Relaxed surfaces of TeIn4Sb3 (P3m1)

Miller indices refer to the conventional cell with roughly a = 4.6 Å, c = 30.3 Å. A slab's termination, or an adsorbate's site, needn't be the most stable one. Unless it was free, the lattice is the bulk crystal's, which may come from another functional.

A (0001) slab (8 In, 6 Sb and 2 Te atoms), relaxed in r2SCAN+rVV10 with the first 11 atoms held:
16
Lattice="4.6019 0 0 -2.301 3.9854 0 0 0 42.4271" pbc="T T F"
In 2.301 1.328 12.149
Sb 2.301 1.328 14.97
In 0 0 15.922
Sb 0 0 18.741
In 0 2.657 19.692
Sb 0 2.657 22.511
In 2.301 1.328 23.462
Sb 2.301 1.328 26.281
In 0 0 27.233
Sb 0 0 30.053
In 0 2.657 30.985
Te 0 0 7.242
In 0 2.657 8.392
Sb 0 2.657 11.195
Te 0 2.657 33.771
In 2.301 1.328 35.312

A (11-21) slab (40 In, 30 Sb and 10 Te atoms), relaxed in r2SCAN+rVV10 with the first 30 atoms held:
80
Lattice="7.9708 0 0 3.9854 30.3578 0 0 0 25.6463" pbc="T T F"
In 9.299 16.053 10.699
Sb 9.299 18.864 10.913
In 3.985 19.813 10.985
Sb 3.985 22.626 11.199
In 6.642 23.554 11.269
Te 6.642 26.346 11.482
In 9.299 27.815 11.593
In 2.657 0.826 11.849
Te 3.985 29.992 11.759
Sb 2.657 3.645 12.064
In 5.314 4.598 12.136
Sb 5.314 7.411 12.35
In 7.971 8.36 12.422
Sb 7.971 11.172 12.636
In 2.657 12.12 12.708
Sb 2.657 14.931 12.922
In 5.314 15.879 12.994
Sb 5.314 18.69 13.207
In 7.971 19.639 13.279
Sb 7.971 22.451 13.493
In 10.628 23.38 13.564
Te 10.628 26.171 13.776
In 5.314 27.64 13.888
In 6.642 0.652 14.144
Te 7.971 29.817 14.053
Sb 6.642 3.471 14.358
In 1.328 4.424 14.43
Sb 1.328 7.237 14.644
In 3.985 8.186 14.716
Sb 3.985 10.997 14.93
Sb 2.48 4.215 7.194
Te 0.171 -0.003 7.489
Sb 5.141 7.964 7.465
Sb 7.796 11.696 7.761
In 2.389 1.565 8.014
In 4.935 5.251 8.086
Sb 2.423 15.466 8.117
In 7.599 8.976 8.373
Sb 5.06 19.22 8.396
In 5.605 27.082 8.574
In 2.267 12.736 8.685
Sb 7.667 22.984 8.654
In 4.883 16.494 8.981
Te 10.533 26.619 9.127
In 7.525 20.247 9.239
Te 8.05 30.185 9.523
In 6.679 1.028 9.621
In 10.109 23.956 9.565
Sb 6.667 3.838 9.774
In 1.383 4.774 9.767
In 4.048 8.516 10.04
Sb 1.366 7.582 10.07
In 6.695 12.268 10.327
Sb 4.019 11.328 10.355
Sb 6.647 15.082 10.636
In 6.674 11.906 15.078
Sb 6.672 14.736 15.199
In 9.352 15.658 15.374
Sb 9.325 18.49 15.486
In 4.035 19.41 15.658
Sb 4.018 22.24 15.76
In 2.334 0.948 15.889
In 6.696 23.187 15.939
Te 6.677 25.991 16.004
In 4.901 4.657 16.206
In 9.361 27.465 16.241
Te 3.934 29.909 16.416
In 7.555 8.375 16.514
In 2.249 12.114 16.818
Sb 2.44 3.534 16.917
In 4.929 15.846 17.086
Sb 5.083 7.255 17.196
In 7.574 19.597 17.371
Sb 7.765 10.965 17.539
In 10.175 23.271 17.604
Sb 2.471 14.71 17.832
Sb 5.123 18.443 18.108
In 5.233 27.408 18.3
Sb 7.731 22.201 18.406
Te 10.57 25.837 18.454

A (11-20) slab (40 In, 30 Sb and 10 Te atoms), relaxed in r2SCAN+rVV10:
80
Lattice="7.9708 0 0 0 30.2705 0 0 0 23.5439" pbc="T T F"
Sb 7.795 22.92 6.847
Sb 2.634 4.116 6.883
Sb 5.253 7.876 6.867
Sb 7.886 11.625 6.866
Sb 2.547 15.399 6.864
Sb 5.195 19.13 6.852
Te 2.62 26.533 7.03
In 5.36 27.914 7.084
Te 0.107 0.175 7.235
In 5.076 5.218 7.71
In 7.703 8.96 7.697
In 2.357 12.733 7.69
In 5.007 16.468 7.685
In 7.63 20.244 7.685
In 2.267 23.917 7.731
In 2.465 1.511 7.854
In 1.491 4.868 9.383
In 4.139 8.657 9.369
In 6.783 12.406 9.373
In 1.453 16.187 9.373
In 4.109 19.923 9.362
In 6.77 23.74 9.374
In 1.466 27.982 9.388
In 6.735 1.1 9.511
Sb 6.788 3.93 9.504
Sb 1.472 7.699 9.489
Sb 4.105 11.483 9.48
Sb 6.756 15.234 9.482
Sb 1.422 19.018 9.481
Sb 4.105 22.748 9.464
Te 6.725 26.554 9.472
Te 4.113 30.083 9.516
In 2.74 1.082 11.772
Sb 2.774 3.935 11.772
In 5.443 4.937 11.772
Sb 5.393 7.763 11.772
In 0.112 8.675 11.772
Sb 0.075 11.507 11.772
In 2.752 12.449 11.772
Sb 2.714 15.282 11.772
In 5.399 16.195 11.772
Sb 5.358 19.026 11.772
In 0.059 19.981 11.772
Sb 0.039 22.817 11.772
In 2.754 23.638 11.772
Te 2.712 26.438 11.772
In 5.339 27.856 11.772
Te 0.107 30.138 11.772
In 6.735 1.1 14.033
Sb 6.788 3.93 14.04
Te 4.113 30.083 14.028
Sb 1.472 7.699 14.055
Sb 4.105 11.483 14.064
Sb 6.756 15.234 14.062
Sb 1.422 19.018 14.063
Sb 4.105 22.748 14.079
Te 6.725 26.554 14.072
In 1.491 4.868 14.161
In 4.139 8.657 14.175
In 6.783 12.406 14.171
In 1.453 16.187 14.171
In 4.109 19.923 14.181
In 6.77 23.74 14.17
In 1.466 27.982 14.155
In 2.465 1.511 15.69
In 5.076 5.218 15.833
In 7.703 8.96 15.847
In 2.267 23.917 15.813
In 2.357 12.733 15.854
In 5.007 16.468 15.859
In 7.63 20.244 15.859
Te 0.107 0.175 16.309
Te 2.62 26.533 16.514
In 5.36 27.914 16.46
Sb 2.634 4.116 16.661
Sb 5.253 7.876 16.677
Sb 7.886 11.625 16.678
Sb 2.547 15.399 16.68
Sb 5.195 19.13 16.692
Sb 7.795 22.92 16.697

A (11-22) slab (40 In, 30 Sb and 10 Te atoms), relaxed in r2SCAN+rVV10 with the first 34 atoms held:
80
Lattice="7.9708 0 0 0 30.6183 0 0 0 27.4394" pbc="T T F"
In 6.642 12.017 11.327
In 5.314 27.751 11.392
Te 0 29.909 11.72
Sb 6.642 14.804 11.751
In 2.657 0.473 11.899
In 1.328 15.743 11.893
Sb 2.657 3.268 12.324
Sb 1.328 18.531 12.317
In 5.314 4.213 12.468
In 3.985 19.472 12.46
Sb 5.314 7.002 12.892
Sb 3.985 22.26 12.884
In 0 7.944 13.035
In 6.642 23.181 13.024
Te 6.642 25.948 13.445
Sb 0 10.731 13.459
In 2.657 11.671 13.602
In 1.328 27.405 13.666
Sb 2.657 14.458 14.025
Te 3.985 29.564 13.994
In 6.642 0.127 14.174
In 5.314 15.398 14.168
Sb 6.642 2.923 14.599
Sb 5.314 18.185 14.592
In 1.328 3.868 14.743
In 0 19.126 14.735
Sb 1.328 6.657 15.167
Sb 0 21.915 15.159
In 3.985 7.598 15.31
In 2.657 22.835 15.299
Sb 3.985 10.385 15.734
Te 2.657 25.603 15.72
In 6.642 11.325 15.877
In 5.314 27.059 15.941
Te 7.169 0.251 7.464
Sb 2.406 4.046 7.622
Sb 5.093 7.727 8.073
In 1.583 1.411 8.189
In 4.916 4.94 8.622
Sb 7.689 11.586 8.697
In 7.505 8.799 9.056
In 0.123 28.219 9.051
Sb 2.379 15.315 9.271
Te 2.915 29.82 9.317
In 2.18 12.534 9.646
Sb 5.03 19.052 9.834
In 5.772 0.657 10.046
Sb 6.715 3.466 10.155
In 1.294 4.639 10.163
In 4.832 16.278 10.209
Sb 7.627 22.772 10.373
Sb 1.379 7.414 10.649
In 4.066 8.275 10.66
In 7.489 19.999 10.766
Te 2.616 26.293 11.078
Sb 3.994 11.06 11.194
In 2.122 23.635 11.309
In 2.3 0.314 15.902
Sb 6.659 14.113 16.286
Te 0.004 29.399 16.273
In 4.919 3.939 16.538
In 1.382 14.968 16.52
Sb 1.354 17.785 16.833
In 7.525 7.643 17.092
In 4.052 18.626 17.091
Sb 2.448 2.774 17.162
Sb 4.046 21.435 17.381
Sb 5.065 6.465 17.714
In 2.208 11.325 17.671
In 6.714 22.374 17.688
In 1.181 25.321 18.064
Te 6.44 25.166 18.189
Sb 7.707 10.171 18.275
In 4.887 14.984 18.257
In 7.549 18.635 18.809
Sb 2.424 13.83 18.911
In 2.226 22.099 19.369
Sb 5.09 17.492 19.485
Sb 7.706 21.134 20.075
Te 2.795 24.708 20.161

A (11-22) slab (64 In, 48 Sb and 16 Te atoms), relaxed in r2SCAN+rVV10 with the first 34 atoms held:
128
Lattice="7.9708 0 0 0 30.6183 0 0 0 34.2639" pbc="T T F"
In 1.328 3.868 14.743
In 0 19.126 14.735
Sb 1.328 6.657 15.167
Sb 0 21.915 15.159
In 3.985 7.598 15.31
In 2.657 22.835 15.299
Sb 3.985 10.385 15.734
Te 2.657 25.603 15.72
In 6.642 11.325 15.877
In 5.314 27.059 15.941
Sb 6.642 14.112 16.3
Te 0 29.218 16.269
In 1.328 15.052 16.443
In 2.657 30.4 16.449
Sb 2.657 2.577 16.874
Sb 1.328 17.839 16.867
In 5.314 3.522 17.018
In 3.985 18.78 17.01
Sb 5.314 6.311 17.442
Sb 3.985 21.569 17.434
In 0 7.252 17.585
In 6.642 22.489 17.574
Sb 0 10.039 18.009
Te 6.642 25.257 17.995
In 2.657 10.979 18.151
In 1.328 26.713 18.216
Te 3.985 28.872 18.544
Sb 2.657 13.767 18.575
In 5.314 14.706 18.718
In 6.642 30.054 18.724
Sb 6.642 2.231 19.149
Sb 5.314 17.493 19.142
In 1.328 3.176 19.292
In 0 18.434 19.285
Sb 2.335 4.003 7.608
Te 7.011 0.256 7.785
Sb 5.054 7.765 8.037
In 1.565 1.356 8.263
In 4.831 4.971 8.558
Sb 7.733 11.573 8.6
In 7.489 8.789 9.025
Sb 2.437 15.324 9.164
Te 2.873 29.743 9.253
In 2.21 12.552 9.588
Sb 5.099 19.039 9.743
In 0.104 28.285 9.653
Sb 6.678 3.757 10.248
In 1.369 4.652 10.19
In 4.886 16.271 10.169
Sb 7.705 22.782 10.312
In 6.302 0.959 10.423
In 4.008 8.344 10.613
Sb 1.342 7.425 10.663
In 7.539 20.007 10.737
Te 2.654 26.3 11.061
Sb 3.992 11.11 11.196
In 6.665 12.033 11.192
In 2.186 23.613 11.326
In 5.347 27.814 11.382
In 3.721 0.654 11.554
Sb 6.649 14.804 11.775
In 1.349 15.748 11.755
Te 0.336 30.363 12.082
Sb 2.659 3.244 12.305
Sb 1.345 18.526 12.319
In 4.018 19.471 12.339
In 5.221 4.39 12.558
Sb 5.289 7.164 12.878
Sb 4.03 22.244 12.91
In 6.708 23.229 12.947
In 0 8.006 13.077
Sb 7.952 10.803 13.429
Te 6.684 25.992 13.456
In 2.652 11.698 13.625
In 1.406 27.44 13.591
Sb 2.629 14.502 13.988
Te 4.049 29.609 13.975
In 5.296 15.412 14.192
In 6.631 0.195 14.265
Sb 6.616 2.992 14.616
Sb 5.295 18.214 14.562
Sb 0.058 21.219 19.688
Sb 1.299 5.967 19.757
In 3.965 6.914 19.83
In 2.721 22.174 19.89
Sb 3.948 9.695 20.327
In 6.617 10.624 20.402
Te 2.581 24.932 20.379
In 5.21 26.461 20.452
Te 0.012 28.515 20.761
Sb 6.604 13.409 20.89
In 1.306 14.319 20.967
In 2.65 29.73 20.994
Sb 2.704 1.902 21.411
Sb 1.309 17.102 21.427
In 3.968 18.048 21.548
In 5.393 2.799 21.65
Sb 5.338 5.613 21.951
Sb 3.967 20.838 22.07
In 6.668 21.654 22.095
In 0.04 6.509 22.256
Te 6.71 24.506 22.338
Sb 0.012 9.326 22.527
In 6.358 29.883 22.704
In 2.688 10.211 22.828
In 1.46 26.14 22.963
Sb 2.669 13.028 23.094
Te 3.973 28.461 23.151
In 0.979 2.888 23.378
In 5.343 13.917 23.393
Sb 5.34 16.738 23.663
In 3.61 6.563 23.934
In 0.072 17.564 23.933
Sb 6.499 1.701 24.044
Sb 0.08 20.376 24.228
In 6.242 10.26 24.504
Sb 1.16 5.382 24.621
In 2.728 21.349 24.586
In 5.259 24.344 24.68
In 0.923 13.932 25.075
Te 2.557 24.145 25.07
Sb 3.799 9.062 25.183
In 3.582 17.607 25.649
Sb 6.439 12.762 25.751
In 6.199 21.122 26.169
Sb 1.128 16.434 26.32
Te 6.854 23.742 26.815
Sb 3.748 20.097 26.947

A (11-22) slab (40 In, 30 Sb and 10 Te atoms), relaxed in r2SCAN+rVV10 with the first 30 atoms held:
80
Lattice="7.9708 0 0 0 30.6183 0 0 0 25.7788" pbc="T T F"
Sb 5.314 7.002 11.01
Sb 3.985 22.26 11.002
In 6.642 23.181 11.142
In 0 7.944 11.153
Sb 0 10.731 11.577
Te 6.642 25.948 11.563
In 2.657 11.671 11.72
In 1.328 27.405 11.784
Sb 2.657 14.458 12.143
Te 3.985 29.564 12.112
In 6.642 0.127 12.292
In 5.314 15.398 12.286
Sb 6.642 2.923 12.717
Sb 5.314 18.185 12.71
In 1.328 3.868 12.861
In 0 19.126 12.853
Sb 1.328 6.657 13.285
Sb 0 21.915 13.277
In 3.985 7.598 13.428
In 2.657 22.835 13.417
Te 2.657 25.603 13.838
Sb 3.985 10.385 13.852
In 6.642 11.325 13.994
In 5.314 27.059 14.059
Sb 6.642 14.112 14.418
Te 0 29.218 14.387
In 1.328 15.052 14.561
In 2.657 30.4 14.567
Sb 2.657 2.577 14.992
Sb 1.328 17.839 14.985
Sb 2.33 15.257 7.352
Sb 6.435 3.844 7.912
Sb 5.06 19.017 7.884
Te 4.152 30.235 7.893
In 1.719 12.585 8.157
In 4.798 16.244 8.278
In 6.373 1.136 8.539
Sb 1.028 7.596 8.481
Sb 7.651 22.779 8.487
In 5.581 26.912 8.724
In 7.517 19.996 8.848
In 0.905 4.831 8.882
Sb 4.063 11.168 9.168
Te 2.541 26.379 9.232
In 6.927 12.046 9.285
In 3.529 8.415 9.38
In 2.127 23.687 9.463
Sb 6.619 14.811 9.864
Te 0.078 29.904 9.899
In 1.321 15.778 9.963
In 2.683 0.497 10.089
Sb 2.662 3.297 10.435
Sb 1.346 18.554 10.444
In 5.352 4.214 10.526
In 4.03 19.471 10.503
In 5.341 3.451 15.205
In 4.015 18.749 15.192
Sb 5.471 6.245 15.422
Sb 4.026 21.559 15.524
In 0.06 7.45 15.725
In 6.706 22.497 15.767
Te 6.695 25.285 16.059
In 6.41 0.024 16.358
Sb 7.637 10.17 16.411
In 3.336 11.359 16.422
In 4.901 15.129 16.381
In 1.418 26.735 16.395
Te 4.002 29.225 16.764
In 1.039 3.821 16.937
In 7.56 18.831 16.941
Sb 2.425 13.941 16.987
In 3.853 7.516 17.307
In 2.216 22.46 17.439
Sb 6.574 2.528 17.6
Sb 5.106 17.639 17.583
Sb 1.367 6.378 18.058
Sb 5.224 9.917 18.055
Sb 7.74 21.346 18.165
Te 2.619 24.949 18.486
In 5.248 26.544 18.453

A (11-21) slab (40 In, 30 Sb and 10 Te atoms), relaxed in r2SCAN+rVV10 with the first 30 atoms held:
80
Lattice="7.9708 0 0 3.9854 30.3578 0 0 0 25.7001" pbc="T T F"
Sb 6.642 14.757 10.793
In 9.299 15.704 10.865
Sb 9.299 18.516 11.078
In 3.985 19.464 11.15
Sb 3.985 22.277 11.364
In 6.642 23.206 11.435
Te 6.642 25.997 11.647
In 9.299 27.466 11.759
Te 3.985 29.643 11.924
In 2.657 0.477 12.015
Sb 2.657 3.297 12.229
In 5.314 4.25 12.302
Sb 5.314 7.062 12.515
In 7.971 8.012 12.588
Sb 7.971 10.823 12.801
In 2.657 11.771 12.873
Sb 2.657 14.582 13.087
In 5.314 15.53 13.159
Sb 5.314 18.341 13.373
In 7.971 19.29 13.445
Sb 7.971 22.103 13.659
In 10.628 23.031 13.729
Te 10.628 25.822 13.941
In 5.314 27.291 14.053
Te 7.971 29.468 14.219
In 6.642 0.303 14.309
Sb 6.642 3.122 14.523
In 1.328 4.075 14.596
Sb 1.328 6.888 14.81
In 3.985 7.837 14.882
Sb 2.478 3.88 7.359
In 8.381 27.473 7.406
Sb 5.133 7.636 7.629
Te 4.203 29.949 7.608
Sb 7.79 11.372 7.921
In 2.431 1.202 8.065
In 4.942 4.919 8.245
Sb 2.412 15.123 8.275
In 7.592 8.653 8.536
Sb 5.044 18.88 8.548
In 2.268 12.39 8.846
Sb 7.622 22.623 8.787
In 5.613 26.888 8.909
In 4.872 16.15 9.133
Te 10.612 26.185 9.232
In 7.52 19.87 9.389
Te 8.082 29.853 9.618
In 10.1 23.467 9.674
In 6.754 0.682 9.76
Sb 6.677 3.497 9.924
In 1.392 4.442 9.945
Sb 1.362 7.258 10.225
In 4.047 8.181 10.211
Sb 4.026 10.995 10.518
In 6.702 11.937 10.494
Sb 4.026 10.657 15.076
In 6.704 11.584 15.248
Sb 6.686 14.415 15.366
In 9.363 15.349 15.538
Sb 9.346 18.185 15.655
In 4.046 19.151 15.813
In 2.209 0.52 16.048
Sb 4.007 21.983 15.96
In 6.669 23.042 16.05
Te 6.587 25.827 16.298
In 9.285 27.003 16.329
In 4.877 4.282 16.374
Te 11.822 29.341 16.445
In 7.549 8.027 16.679
In 2.278 11.772 16.959
Sb 2.421 3.131 17.064
In 4.931 15.543 17.237
Sb 5.078 6.89 17.355
In 7.561 19.342 17.49
Sb 7.794 10.623 17.697
In 10.089 23.111 17.735
Sb 2.485 14.371 17.98
Sb 5.134 18.143 18.247
Te 10.681 25.647 18.42
Sb 7.68 21.953 18.494

A (12-31) slab (56 In, 42 Sb and 14 Te atoms), relaxed in r2SCAN+rVV10 with the first 43 atoms held:
112
Lattice="12.1756 0 0 -4.3484 30.308 0 0 0 24.7394" pbc="T T F"
Te 3.479 0.132 10.44
Sb 8.697 19.27 10.493
In 8.697 16.454 10.633
Sb 6.088 4.175 10.741
Sb -0.87 23.062 10.807
In 6.088 1.352 10.882
In -0.87 20.245 10.947
Sb 8.697 7.972 11.055
Te 1.739 26.813 11.123
In 8.697 5.155 11.195
In 1.739 24.017 11.262
Sb -0.87 11.764 11.369
In -0.87 8.948 11.509
In 4.348 28.31 11.551
Sb 1.739 15.555 11.683
In 1.739 12.739 11.824
Te 11.306 0.207 11.944
Sb 4.348 19.345 11.998
In 4.348 16.529 12.138
Sb 1.739 4.25 12.246
Sb 6.957 23.137 12.312
In 1.739 1.426 12.386
In 6.957 20.32 12.452
Sb 4.348 8.047 12.56
Te -2.609 26.888 12.628
In 4.348 5.23 12.7
In -2.609 24.092 12.767
Sb 6.957 11.839 12.874
In 6.957 9.023 13.014
In 0 28.384 13.056
Sb 9.567 15.63 13.188
In 9.567 12.814 13.328
Te 6.957 0.282 13.449
Sb 0 19.419 13.502
In 0 16.603 13.642
Sb 9.567 4.325 13.75
Sb 2.609 23.212 13.816
In 9.567 1.501 13.891
In 2.609 20.395 13.956
Sb 0 8.122 14.064
Te 5.218 26.963 14.132
In 0 5.305 14.204
In 5.218 24.167 14.271
Sb 2.315 15.696 6.921
Sb 4.894 19.347 7.232
Sb 2.296 4.222 7.483
Sb 7.419 23.022 7.509
Sb 5.003 7.901 7.74
Sb 7.65 11.717 8.021
In 4.637 16.765 8.147
Te -1.979 26.617 8.063
In 2.854 13.443 8.243
Te -4.272 30.111 8.182
Sb -1.916 15.581 8.421
In 7.17 20.378 8.427
In 2.066 1.71 8.541
In 0.758 28.09 8.504
In 4.627 5.279 8.611
Sb 0.659 19.359 8.737
In -2.502 23.947 8.758
In 7.24 9.099 8.939
Sb 10.229 4.253 8.975
Sb 3.209 23.097 9.051
In 9.879 12.954 9.233
In 0.644 16.578 9.234
Te 7.953 -0.002 9.274
Sb 0.597 7.97 9.296
In 3.25 20.265 9.472
Te 5.831 26.729 9.55
In 10.359 1.537 9.578
In 0.642 5.165 9.723
In 5.821 23.814 9.787
In 3.263 8.548 9.922
Sb 3.517 11.477 10.009
In -3.733 27.616 10
Sb 6.065 15.446 10.185
In 6.15 12.593 10.27
Sb 2.631 11.951 14.425
In 2.63 9.118 14.593
In 7.58 17.004 14.639
In 7.754 28.624 14.63
Sb 5.143 15.655 14.75
Te 2.669 0.42 14.886
In 5.317 12.798 15
Sb 8.108 19.695 15.039
Sb 5.119 4.017 15.213
In 7.462 5.486 15.155
In 0.512 24.437 15.169
Sb -1.842 22.995 15.306
In 10.248 9.559 15.462
Sb 7.775 8.196 15.662
In 0.492 13.305 15.72
Te 0.83 27.111 15.71
In 3.089 17.127 16.012
In 3.554 28.658 16.021
In 0.725 2.124 16.113
Sb 10.007 12.233 16.131
In 5.567 1.027 16.189
In -1.153 20.014 16.238
In 5.806 20.784 16.222
Te 10.49 0.71 16.417
Sb 0.54 16.03 16.402
In 3.306 5.75 16.457
In 8.306 24.537 16.466
Sb 3.219 19.826 16.71
Sb 0.692 4.771 16.936
In 5.688 9.682 16.931
Sb 5.758 23.523 16.984
Te -3.722 27.201 17.167
Sb 3.224 8.417 17.296
Sb 6.706 12.18 17.346
In -1.141 28.711 17.453
